Relaxed structures from a DFT study of an O vacancy in amorphous In-Ga-Zn oxide (In:Ga:Zn = 5:1:3)

They can include metastable forms and reference structures, such as a clean host or a free molecule. Learned potentials proposed many of the starting structures, and made any amorphous part.

A periodic cell (Ga8In40O95Zn24, charge +2), relaxed in r2SCAN:
167
Lattice="12.8931 0 0 0 12.8931 0 0 0 12.8931" pbc="T T T"
Zn 9.212 1.836 0.334
O 7.301 10.631 0.335
O 5.648 7.892 0.439
O 11.906 8.405 0.683
O 4.172 2.492 0.812
In 6.177 1.594 0.851
In 1.492 4.641 0.857
O 12.465 3.052 0.997
In 8.339 4.598 1.032
O 3.426 5.65 1.073
In 3.665 7.713 1.272
O 8.198 0.661 1.445
O 8.712 8.218 1.399
O 1.182 0.75 1.459
O 10.081 5.79 1.462
Zn 0.398 7.385 1.514
Zn 0.969 11.675 1.526
O 6.358 5.278 1.607
Zn 6.985 8.967 1.57
Zn 4.465 11.19 1.715
In 10.778 9.794 1.818
O 5.52 12.772 1.844
O 9.614 3.046 1.881
Zn 2.814 1.694 2.022
Ga 12.591 1.628 2.213
In 4.516 4.137 2.198
In 7.489 11.693 2.217
O 0.076 5.598 2.324
O 2.395 3.576 2.471
In 11.286 4.263 2.451
O 1.893 8.095 2.486
O 2.664 11.177 2.54
Ga 9.493 7.061 2.648
O 12.511 10.796 2.611
O 11.196 0.547 2.685
O 5.93 10.102 2.679
O 6.045 2.644 2.832
O 9.296 10.726 2.927
In 9.138 1.359 3.312
In 6.133 6.529 3.346
O 4.466 7.689 3.255
O 10.686 8.134 3.49
O 8.122 6.323 3.627
Zn 5.571 0.794 3.724
O 12.533 2.841 3.655
In 1.286 9.856 3.651
O 3.621 1.268 3.751
Zn 1.216 4.081 3.874
O 7.347 0.071 3.966
O 5.086 4.932 4.224
O 10.724 5.244 4.244
In 11.608 12.067 4.312
In 2.926 12.274 4.341
In 2.527 7.265 4.381
In 5.127 9.532 4.538
O 8.699 2.951 4.635
In 12.157 6.685 4.595
Zn 9.486 9.455 4.563
In 6.68 3.43 4.713
O 0.444 8.403 4.826
O 1.182 5.726 4.854
O 0.989 11.594 4.888
O 9.751 0.208 5.035
O 3.033 9.289 4.978
O 4.741 11.531 5.059
O 7.572 10.015 5.176
O 10.961 10.393 5.391
Zn 10.153 3.873 5.519
Zn 8.531 6.029 5.471
Zn 12.838 2.343 5.615
O 1.658 3.163 5.629
O 5.994 7.811 5.614
In 3.535 2.282 5.728
In 8.041 11.972 5.665
O 5.659 1.94 5.824
O 12.227 0.54 5.937
O 8.927 7.844 6.122
O 6.945 4.951 6.233
O 2.909 0.362 6.252
O 3.174 6.786 6.345
In 5.071 5.959 6.395
Ga 7.368 8.757 6.511
In 12.295 9.242 6.492
Zn 2.007 4.999 6.569
O 11.848 7.092 6.663
O 11.38 2.995 6.778
O 3.877 4.069 6.837
In 10.326 1.02 6.889
O 9.543 5.126 6.916
Zn 2.918 8.697 6.894
In 0.981 12.519 6.898
In 4.354 11.857 7.158
O 6.548 12.171 7.173
O 9.237 11.929 7.527
O 4.384 9.755 7.64
O 8.575 2.084 7.665
O 12.584 11.036 7.698
In 6.479 1.347 7.753
In 9.978 7.101 7.806
O 1.182 8.68 7.777
In 7.966 4.324 8.028
Zn 11.813 4.275 8.144
O 0.833 5.129 8.152
O 7.427 9.321 8.247
O 2.367 11.658 8.317
O 1.098 1.213 8.367
O 11.005 8.852 8.416
O 5.129 5.797 8.526
O 4.623 0.562 8.604
Ga 4.562 4.036 8.554
In 0.038 7.074 8.574
In 10.689 10.897 8.624
O 6.219 3.235 8.809
In 7.569 11.36 8.92
O 10.958 0.728 8.986
O 11.209 5.847 9.137
O 8.316 6.381 9.082
Zn 2.75 0.603 9.205
In 1.053 10.245 9.229
Ga 12.608 1.422 9.448
Ga 4.465 9.721 9.445
O 3.316 3.267 9.637
Zn 7.215 7.908 9.603
O 7.318 0.486 9.653
In 9.101 1.54 9.751
O 12.491 3.241 9.851
O 8.641 3.637 10.011
In 1.543 4.311 9.974
Zn 4.42 6.405 10.219
O 5.685 11.019 10.182
O 5.253 8.216 10.262
O 2.83 9.857 10.328
O 9.348 11.417 10.296
Zn 5.386 0.159 10.421
O 2.479 6.194 10.359
O 0.336 8.202 10.424
O 12.137 10.792 10.371
In 9.623 5.514 10.603
In 6.727 3.509 10.987
O 3.036 0.688 11.134
O 7.799 8.87 11.232
O 12.721 0.841 11.286
O 5.177 4.865 11.379
In 11.08 12.315 11.434
O 5.623 1.732 11.548
Ga 1.511 7.23 11.483
O 10.359 7.382 11.528
In 11.627 9.061 11.553
O 10.157 1.366 11.655
In 3.66 2.649 11.669
In 11.95 2.879 11.899
O 1.665 3.504 11.95
In 5.907 9.593 11.919
Zn 8.723 10.503 11.933
Zn 1.504 0.24 12.112
O 10.738 4.521 12.055
O 7.953 5.774 12.144
Ga 2.62 10.123 12.136
Zn 8.639 7.606 12.449
O 0.487 6.185 12.619
O 1.263 11.255 12.56
Zn 5.963 6.049 12.701
O 2.347 8.355 12.653
O 10.556 10.678 12.699
O 7.585 2.968 12.84
Zn 11.382 6.245 12.832
O 4.242 10.392 12.89

A periodic cell (Ga8In40O95Zn24, charge +2), relaxed in HSE06:
167
Lattice="12.8931 0 0 0 12.8931 0 0 0 12.8931" pbc="T T T"
Zn 9.194 1.818 0.336
O 7.297 10.645 0.345
O 5.648 7.896 0.459
O 11.924 8.43 0.695
O 4.177 2.483 0.806
In 1.524 4.651 0.839
In 6.172 1.599 0.856
O 12.423 3.006 0.962
In 8.367 4.584 1.001
O 3.446 5.65 1.087
In 3.667 7.702 1.28
O 8.712 8.211 1.41
O 1.179 0.746 1.466
O 8.191 0.669 1.472
O 10.088 5.785 1.464
Zn 0.404 7.371 1.512
Zn 0.999 11.668 1.548
O 6.386 5.248 1.594
Zn 6.994 8.986 1.569
Zn 4.48 11.183 1.719
In 10.801 9.808 1.822
O 5.532 12.774 1.838
O 9.618 3.048 1.869
Zn 2.813 1.695 2.036
Ga 12.576 1.615 2.198
In 4.521 4.124 2.184
In 7.493 11.699 2.228
O 0.103 5.551 2.266
In 11.3 4.254 2.43
O 2.412 3.582 2.458
O 1.896 8.092 2.492
Ga 9.494 7.056 2.648
O 12.523 10.801 2.628
O 2.679 11.166 2.57
O 11.191 0.546 2.716
O 5.939 10.102 2.707
O 6.028 2.641 2.834
O 9.301 10.725 2.893
In 9.134 1.365 3.322
In 6.13 6.496 3.294
O 4.478 7.669 3.256
O 10.683 8.127 3.494
O 12.541 2.835 3.625
O 8.104 6.374 3.642
Zn 5.576 0.801 3.708
In 1.28 9.854 3.669
O 3.615 1.243 3.764
Zn 1.212 4.086 3.849
O 7.35 0.065 3.974
O 5.101 4.926 4.203
O 10.764 5.233 4.218
In 11.615 12.08 4.329
In 2.509 7.261 4.374
In 2.936 12.258 4.364
In 5.1 9.502 4.532
Zn 9.5 9.479 4.545
O 8.675 2.967 4.611
In 12.14 6.691 4.622
In 6.662 3.426 4.716
O 1.164 5.733 4.834
O 0.423 8.406 4.827
O 1.004 11.595 4.899
O 3.016 9.263 4.972
O 9.746 0.23 5.053
O 4.72 11.481 5.092
O 7.637 10.037 5.195
O 10.985 10.399 5.377
Zn 10.13 3.902 5.505
Zn 8.446 6.065 5.499
Zn 12.823 2.352 5.59
O 1.656 3.162 5.607
In 3.521 2.269 5.73
O 5.979 7.856 5.659
In 8.049 11.992 5.677
O 5.646 1.95 5.83
O 12.231 0.542 5.941
O 6.909 4.943 6.241
O 8.906 7.841 6.163
O 2.913 0.356 6.265
O 3.17 6.774 6.319
In 5.061 5.972 6.387
Ga 7.373 8.793 6.522
In 12.286 9.24 6.497
Zn 1.996 4.989 6.557
O 11.847 7.088 6.671
O 11.368 3.009 6.762
O 3.867 4.056 6.827
In 10.333 1.036 6.894
O 9.499 5.132 6.901
Zn 2.913 8.685 6.896
In 0.975 12.512 6.901
In 4.355 11.847 7.168
O 6.556 12.19 7.171
O 9.253 11.934 7.537
In 6.47 1.352 7.748
O 8.564 2.089 7.662
O 4.357 9.764 7.669
O 12.576 11.029 7.701
In 9.976 7.084 7.8
O 1.167 8.671 7.782
In 7.954 4.322 8.027
Zn 11.844 4.262 8.153
O 0.844 5.137 8.173
O 7.424 9.356 8.256
O 2.348 11.648 8.311
O 1.087 1.192 8.372
O 10.993 8.846 8.386
Ga 4.557 4.036 8.537
O 5.104 5.797 8.5
O 4.627 0.542 8.606
In 0.025 7.072 8.578
In 10.682 10.871 8.619
O 6.212 3.235 8.798
In 7.578 11.38 8.911
O 10.945 0.785 8.98
O 11.199 5.84 9.123
O 8.323 6.392 9.088
Zn 2.744 0.571 9.202
In 1.048 10.237 9.221
Ga 12.61 1.425 9.454
Ga 4.465 9.729 9.467
O 7.329 0.493 9.645
Zn 7.236 7.942 9.61
In 9.092 1.561 9.738
O 3.332 3.288 9.654
O 12.524 3.24 9.877
O 8.615 3.645 10.007
In 1.566 4.325 9.994
Zn 4.434 6.408 10.207
O 5.699 11.017 10.192
O 5.258 8.23 10.275
O 2.82 9.873 10.332
O 9.352 11.409 10.288
Zn 5.411 0.153 10.412
O 2.488 6.202 10.365
O 0.333 8.195 10.423
O 12.133 10.774 10.368
In 9.614 5.527 10.595
In 6.707 3.498 10.98
O 2.989 0.684 11.133
O 12.686 0.824 11.28
O 7.802 8.871 11.26
O 5.233 4.908 11.36
In 11.061 12.302 11.408
O 5.611 1.73 11.545
Ga 1.523 7.243 11.479
O 10.387 7.386 11.529
O 10.131 1.352 11.644
In 11.648 9.062 11.575
In 3.645 2.605 11.667
In 11.889 2.856 11.886
In 5.914 9.592 11.93
Zn 8.725 10.505 11.944
O 1.713 3.526 11.959
O 10.725 4.519 12.027
Zn 1.467 0.23 12.124
Ga 2.632 10.124 12.141
O 7.991 5.782 12.155
Zn 8.675 7.61 12.463
O 0.502 6.196 12.608
O 1.279 11.245 12.583
Zn 6.008 6.062 12.702
O 2.376 8.352 12.65
O 10.565 10.682 12.692
O 7.571 2.96 12.83
Zn 11.397 6.222 12.813
O 4.255 10.4 12.884

A periodic cell (Ga8In40O95Zn24, charge +2), relaxed in r2SCAN:
167
Lattice="12.8931 0 0 0 12.8931 0 0 0 12.8931" pbc="T T T"
O 4.147 9.959 0.205
Zn 9.274 1.799 0.332
O 7.273 10.644 0.317
O 5.791 7.815 0.459
O 11.947 8.405 0.474
In 1.576 4.709 0.698
In 6.21 1.583 0.829
O 4.203 2.489 0.804
In 8.424 4.547 0.944
O 12.504 2.987 1.012
O 3.519 5.71 0.963
In 3.755 7.799 1.201
O 8.217 0.655 1.438
Zn 0.512 7.649 1.366
O 8.804 8.246 1.372
O 10.048 5.788 1.471
Zn 0.997 11.776 1.521
O 6.435 5.215 1.595
Zn 7.074 8.972 1.577
O -0.001 5.747 1.722
In 10.815 9.751 1.696
Zn 4.507 11.152 1.711
O 5.532 12.744 1.798
O 1.218 0.741 1.937
O 9.672 3.023 1.871
Zn 2.83 1.773 2.023
In 4.559 4.147 2.156
In 7.53 11.691 2.21
Ga 12.578 1.659 2.319
O 2.421 3.691 2.408
In 11.345 4.313 2.368
O 1.988 8.127 2.444
O 2.71 11.2 2.534
O 12.548 10.775 2.55
O 11.167 0.568 2.703
Ga 9.518 7.064 2.651
O 5.991 10.088 2.681
O 6.08 2.631 2.814
O 9.368 10.731 2.869
O 4.506 7.68 3.22
In 9.142 1.385 3.307
In 6.166 6.516 3.26
O 10.716 8.156 3.479
In 1.367 9.871 3.575
Zn 5.585 0.798 3.689
O 12.51 2.949 3.682
O 8.127 6.5 3.707
O 3.662 1.315 3.758
Zn 1.278 4.049 3.863
O 7.351 0.064 3.95
O 5.119 4.941 4.19
O 10.802 5.292 4.183
In 2.543 7.236 4.318
In 11.579 12.055 4.252
In 2.891 12.334 4.311
In 5.142 9.526 4.519
Zn 9.504 9.489 4.519
O 8.732 2.986 4.624
In 6.709 3.442 4.69
O 1.093 5.747 4.723
In 12.086 6.791 4.683
O 0.504 8.399 4.726
O 3.066 9.239 4.95
O 0.999 11.484 4.949
O 9.74 0.211 5.032
O 4.696 11.524 5.04
O 7.614 10.022 5.167
O 10.98 10.408 5.375
Zn 10.177 3.953 5.478
Zn 8.49 6.126 5.547
Zn 12.856 2.38 5.631
O 1.693 3.186 5.608
In 3.583 2.289 5.723
O 5.974 7.861 5.684
In 8.034 11.988 5.67
O 5.701 1.948 5.805
O 12.249 0.554 5.871
O 2.881 0.383 6.233
O 6.97 4.955 6.221
O 8.939 7.904 6.241
O 3.153 6.729 6.285
In 12.533 9.424 6.319
In 5.093 5.961 6.366
Zn 2.028 4.984 6.546
Ga 7.361 8.808 6.542
O 11.799 7.415 6.733
O 11.382 3.024 6.758
O 3.913 4.068 6.818
In 10.339 1.051 6.852
O 9.585 5.191 6.899
Zn 2.993 8.659 6.856
In 0.958 12.534 6.898
In 4.336 11.857 7.133
O 6.535 12.162 7.162
O 9.229 11.922 7.526
O 8.586 2.075 7.647
In 6.496 1.361 7.732
O 1.239 8.724 7.704
O 4.36 9.776 7.682
O 12.553 11.011 7.702
In 9.971 7.186 7.933
In 8.015 4.316 8.008
O 0.845 5.118 8.123
Zn 11.828 4.269 8.155
O 1.069 1.281 8.299
O 7.368 9.355 8.286
O 2.335 11.706 8.334
O 4.631 0.593 8.528
O 5.166 5.805 8.485
In 0.12 7.067 8.486
Ga 4.563 4.053 8.554
In 10.665 10.898 8.636
O 6.233 3.252 8.796
O 10.977 0.754 8.928
In 7.552 11.383 8.928
Zn 2.776 0.792 9.053
O 11.25 5.861 9.109
O 8.324 6.339 9.115
O 10.692 8.858 9.054
In 1.083 10.241 9.227
Ga 12.604 1.46 9.425
Ga 4.478 9.721 9.482
O 7.283 0.498 9.633
O 3.272 3.296 9.603
Zn 7.278 7.908 9.622
In 9.117 1.467 9.746
O 12.495 3.261 9.885
O 8.696 3.586 9.977
In 1.505 4.414 10.096
O 2.579 6.285 10.177
Zn 4.505 6.399 10.193
O 0.36 8.246 10.276
O 5.285 8.22 10.29
O 5.657 11.019 10.259
O 9.335 11.536 10.302
Zn 5.307 0.164 10.401
O 2.841 9.839 10.39
O 12.196 10.844 10.358
In 9.68 5.435 10.613
O 3.198 0.653 10.986
In 6.782 3.497 10.955
O 12.789 0.81 11.233
In 11.438 8.959 11.217
O 5.182 4.809 11.344
Ga 1.493 7.203 11.304
O 7.852 8.853 11.253
O 5.658 1.735 11.532
In 11.126 12.286 11.456
O 10.22 1.329 11.649
In 3.73 2.657 11.627
O 10.372 7.204 11.587
Zn 1.609 0.053 11.693
In 11.973 2.845 11.926
O 0.505 5.779 11.923
In 5.932 9.531 11.946
Zn 8.699 10.542 11.9
O 1.762 3.364 11.964
O 7.935 5.712 12.091
O 10.675 4.419 12.15
Ga 2.547 9.983 12.194
Zn 8.659 7.53 12.455
O 10.532 10.623 12.616
O 1.363 11.298 12.589
Zn 5.97 5.971 12.693
O 2.098 8.227 12.691
O 7.64 2.913 12.798
Zn 11.563 6.157 12.84

A periodic cell (Ga8In40O95Zn24, charge +2), relaxed in HSE06:
167
Lattice="12.8931 0 0 0 12.8931 0 0 0 12.8931" pbc="T T T"
O 4.156 9.958 0.207
Zn 9.249 1.789 0.328
O 7.262 10.655 0.325
O 5.787 7.821 0.482
O 11.972 8.475 0.475
In 1.595 4.713 0.686
In 6.199 1.593 0.838
O 4.205 2.487 0.798
In 8.433 4.535 0.934
O 12.451 2.981 0.981
O 3.509 5.714 0.99
In 3.755 7.792 1.21
Zn 0.514 7.65 1.348
O 8.813 8.257 1.382
O 8.204 0.666 1.46
O 10.037 5.774 1.487
Zn 1.014 11.77 1.543
O 6.442 5.192 1.585
Zn 7.082 8.991 1.576
O 12.881 5.738 1.652
In 10.832 9.788 1.684
Zn 4.514 11.146 1.719
O 1.203 0.765 1.804
O 5.535 12.749 1.794
O 9.668 3.021 1.863
Zn 2.828 1.766 2.04
In 4.552 4.142 2.141
In 7.526 11.702 2.216
Ga 12.573 1.656 2.276
O 2.423 3.688 2.396
In 11.341 4.308 2.362
O 1.985 8.137 2.445
Ga 9.513 7.069 2.648
O 12.553 10.79 2.573
O 2.716 11.204 2.566
O 11.174 0.578 2.73
O 5.998 10.093 2.707
O 6.053 2.63 2.819
O 9.369 10.739 2.831
In 6.159 6.486 3.222
O 4.515 7.665 3.222
In 9.138 1.394 3.312
O 10.713 8.143 3.487
O 12.532 2.94 3.643
In 1.358 9.873 3.587
Zn 5.586 0.806 3.676
O 8.104 6.546 3.706
O 3.642 1.282 3.776
Zn 1.285 4.048 3.859
O 7.353 0.061 3.956
O 5.125 4.936 4.17
O 10.839 5.27 4.18
In 2.528 7.241 4.311
In 11.586 12.079 4.269
In 2.922 12.298 4.354
In 5.123 9.493 4.512
Zn 9.526 9.52 4.486
O 8.702 3.002 4.597
In 6.684 3.435 4.695
O 1.089 5.758 4.696
In 12.078 6.792 4.687
O 0.49 8.402 4.724
O 3.054 9.224 4.945
O 9.739 0.238 5.046
O 1.024 11.491 4.958
O 4.699 11.474 5.079
O 7.683 10.04 5.186
O 11.008 10.419 5.353
Zn 10.148 3.962 5.479
Zn 12.835 2.382 5.598
O 1.688 3.181 5.602
Zn 8.434 6.148 5.553
In 3.564 2.272 5.736
O 5.963 7.902 5.72
In 8.048 12.005 5.675
O 5.683 1.956 5.817
O 12.255 0.549 5.882
O 6.938 4.951 6.218
O 2.898 0.367 6.26
O 3.156 6.723 6.259
O 8.914 7.886 6.285
In 12.525 9.412 6.318
In 5.085 5.972 6.358
Zn 2.026 4.979 6.549
Ga 7.371 8.839 6.549
O 11.374 3.028 6.745
O 11.794 7.412 6.728
O 3.9 4.056 6.814
In 10.345 1.056 6.865
O 9.537 5.188 6.89
Zn 2.987 8.654 6.86
In 0.957 12.517 6.901
In 4.358 11.84 7.148
O 6.557 12.184 7.163
O 9.257 11.918 7.527
O 8.576 2.081 7.643
In 6.49 1.365 7.735
O 1.224 8.709 7.703
O 4.341 9.781 7.711
O 12.543 10.99 7.698
In 9.966 7.163 7.929
In 7.988 4.331 8.009
O 0.852 5.137 8.142
Zn 11.859 4.252 8.162
O 1.07 1.236 8.316
O 7.375 9.393 8.291
O 2.318 11.674 8.326
O 4.64 0.557 8.545
Ga 4.556 4.055 8.544
O 5.16 5.8 8.459
In 0.092 7.068 8.49
In 10.658 10.849 8.627
O 6.222 3.249 8.786
O 10.964 0.807 8.932
In 7.574 11.406 8.919
Zn 2.768 0.694 9.071
O 11.234 5.846 9.092
O 8.325 6.351 9.126
O 10.702 8.828 9.051
In 1.076 10.222 9.221
Ga 12.611 1.459 9.429
Ga 4.478 9.727 9.505
O 7.304 0.507 9.63
O 3.289 3.333 9.636
Zn 7.302 7.948 9.628
In 9.11 1.511 9.729
O 12.528 3.255 9.896
O 8.66 3.605 9.975
In 1.525 4.434 10.12
O 2.605 6.294 10.174
Zn 4.53 6.403 10.176
O 0.365 8.239 10.27
O 5.295 8.235 10.303
O 12.19 10.831 10.349
O 5.665 11.015 10.278
O 9.336 11.501 10.284
Zn 5.331 0.15 10.407
O 2.833 9.842 10.395
In 9.665 5.453 10.61
O 3.154 0.637 11.004
In 6.755 3.482 10.951
O 12.754 0.803 11.233
In 11.464 8.961 11.232
O 5.242 4.859 11.332
Ga 1.521 7.214 11.288
O 7.856 8.848 11.285
In 11.098 12.284 11.411
O 5.642 1.73 11.533
O 10.19 1.323 11.635
In 3.705 2.607 11.625
O 10.418 7.202 11.594
Zn 1.568 0.069 11.761
In 11.933 2.83 11.907
O 0.543 5.776 11.888
Zn 8.698 10.54 11.911
O 1.786 3.375 11.976
In 5.938 9.528 11.958
O 10.669 4.417 12.112
O 7.981 5.731 12.117
Ga 2.557 9.982 12.199
Zn 8.711 7.539 12.473
O 10.532 10.652 12.608
O 1.379 11.285 12.612
Zn 6.028 5.993 12.689
O 2.118 8.221 12.687
O 7.618 2.913 12.794
Zn 11.591 6.105 12.81

A periodic cell (Ga8In40O95Zn24, charge +2), relaxed in r2SCAN:
167
Lattice="12.8931 0 0 0 12.8931 0 0 0 12.8931" pbc="T T T"
O 7.655 3.07 0.102
Zn 9.261 1.896 0.347
O 5.667 7.91 0.337
O 7.301 10.652 0.254
O 11.931 8.338 0.609
In 6.246 1.583 0.835
O 4.24 2.516 0.898
In 1.435 4.599 0.903
O 9.007 8.452 0.923
O 12.485 3.049 1.044
O 3.33 5.618 1.07
In 3.735 7.649 1.235
O 8.252 0.614 1.388
O 9.802 5.685 1.465
Zn 0.423 7.391 1.492
Zn 0.988 11.732 1.525
O 6.193 5.353 1.594
Zn 7.097 8.852 1.574
Zn 4.505 11.198 1.627
In 10.801 9.765 1.738
O 1.224 0.743 1.76
In 8.046 4.321 1.763
O 5.525 12.809 1.84
O 9.663 2.914 2.027
Zn 2.879 1.679 2.055
In 7.503 11.642 2.142
Ga 12.601 1.637 2.302
In 4.487 4.184 2.265
Ga 9.359 7.246 2.322
O 12.817 5.669 2.362
O 1.95 8.042 2.419
O 2.373 3.546 2.49
In 11.206 4.281 2.46
O 5.922 10.11 2.542
O 2.707 11.138 2.485
O 12.562 10.717 2.565
O 11.246 0.482 2.701
O 6.262 2.708 2.814
O 9.343 10.702 2.903
O 7.766 7.758 3.116
O 4.517 7.613 3.216
In 9.2 1.194 3.328
O 10.689 8.026 3.332
In 6.235 6.44 3.532
In 1.366 9.786 3.582
Zn 5.68 0.812 3.704
O 12.485 2.878 3.709
O 3.713 1.254 3.808
O 7.867 5.075 3.775
Zn 1.255 3.97 3.943
O 7.407 12.869 3.927
In 11.615 11.916 4.245
O 4.932 4.891 4.285
O 10.712 5.178 4.333
In 2.656 7.172 4.317
In 2.991 12.23 4.273
In 12.216 6.628 4.442
Zn 9.458 9.303 4.434
In 5.22 9.467 4.393
In 6.841 3.419 4.778
O 1.264 5.66 4.813
O 0.503 8.343 4.761
O 1.057 11.53 4.84
O 8.804 2.587 4.867
O 3.111 9.238 4.91
O 4.832 11.5 4.934
O 9.825 0.006 5.025
Zn 8.922 5.928 5.138
O 7.521 9.927 5.134
O 10.968 10.248 5.349
Zn 12.825 2.273 5.591
Zn 10.195 3.7 5.56
O 5.947 7.727 5.63
In 8.113 11.835 5.606
O 1.689 3.019 5.678
O 5.717 1.865 5.84
In 3.615 2.228 5.753
O 12.231 0.456 5.904
O 8.963 7.705 5.966
O 2.94 0.208 6.322
O 6.833 4.795 6.384
In 5.055 5.869 6.422
O 3.182 6.753 6.355
Ga 7.402 8.606 6.414
In 12.329 9.129 6.422
Zn 2.051 4.948 6.55
O 11.9 6.99 6.573
O 11.436 2.854 6.837
Zn 2.933 8.671 6.798
In 0.975 12.464 6.774
In 10.306 0.927 6.857
O 3.861 3.986 6.927
O 9.563 5.038 6.856
In 4.632 11.935 6.977
O 6.7 12.189 7.151
O 9.298 11.831 7.504
O 8.669 2.027 7.727
In 10.023 7.006 7.693
O 3.985 10.074 7.694
O 12.802 10.936 7.698
In 6.6 1.371 7.78
O 1.219 8.552 7.758
In 7.995 4.352 8.044
O 0.879 5.009 8.13
O 7.354 9.266 8.125
Zn 11.853 4.153 8.156
O 11.067 8.807 8.307
In 0.077 6.935 8.495
O 4.694 0.534 8.554
O 1.255 0.63 8.6
Ga 4.647 4.008 8.608
O 5.111 5.787 8.586
In 10.76 10.857 8.587
O 6.282 3.213 8.908
In 7.631 11.289 8.925
O 11.027 0.573 8.99
O 8.385 6.381 8.993
O 11.259 5.759 9.069
Zn 3.004 1.157 9.208
In 0.91 9.951 9.303
Ga 4.414 9.858 9.44
Ga 12.686 1.23 9.457
Zn 7.198 7.869 9.499
O 3.323 3.161 9.605
O 7.383 0.427 9.657
In 9.16 1.508 9.778
O 12.623 3.058 9.782
O 8.729 3.605 10.005
In 1.57 4.269 9.985
O 5.712 11.059 10.122
Zn 4.377 6.449 10.229
O 5.12 8.297 10.184
O 2.732 10.249 10.231
O 2.443 6.164 10.337
O 9.391 11.325 10.273
O 0.322 8.119 10.409
O 12.11 10.708 10.351
Zn 5.473 0.218 10.455
In 9.695 5.445 10.565
O 3.222 0.81 11.141
In 6.882 3.693 11.119
O 7.763 8.888 11.074
O 12.786 0.752 11.32
O 5.052 4.775 11.407
In 11.087 12.288 11.429
Ga 1.5 7.171 11.516
O 10.363 7.289 11.45
In 11.554 8.988 11.531
O 5.757 1.82 11.573
O 10.219 1.366 11.667
Zn 1.67 0.097 11.823
In 3.804 2.814 11.761
O 7.777 5.739 11.789
In 12.088 2.825 11.901
In 5.924 9.604 11.883
Zn 8.759 10.424 11.943
O 1.679 3.487 11.958
O 10.937 4.513 11.975
Ga 2.628 10.151 12.101
Zn 8.536 7.493 12.212
O 2.483 8.352 12.511
O 1.273 11.279 12.56
Zn 5.989 6.035 12.673
O 0.498 6.164 12.672
O 4.263 10.534 12.741
O 10.607 10.673 12.666
Zn 11.318 6.219 12.883
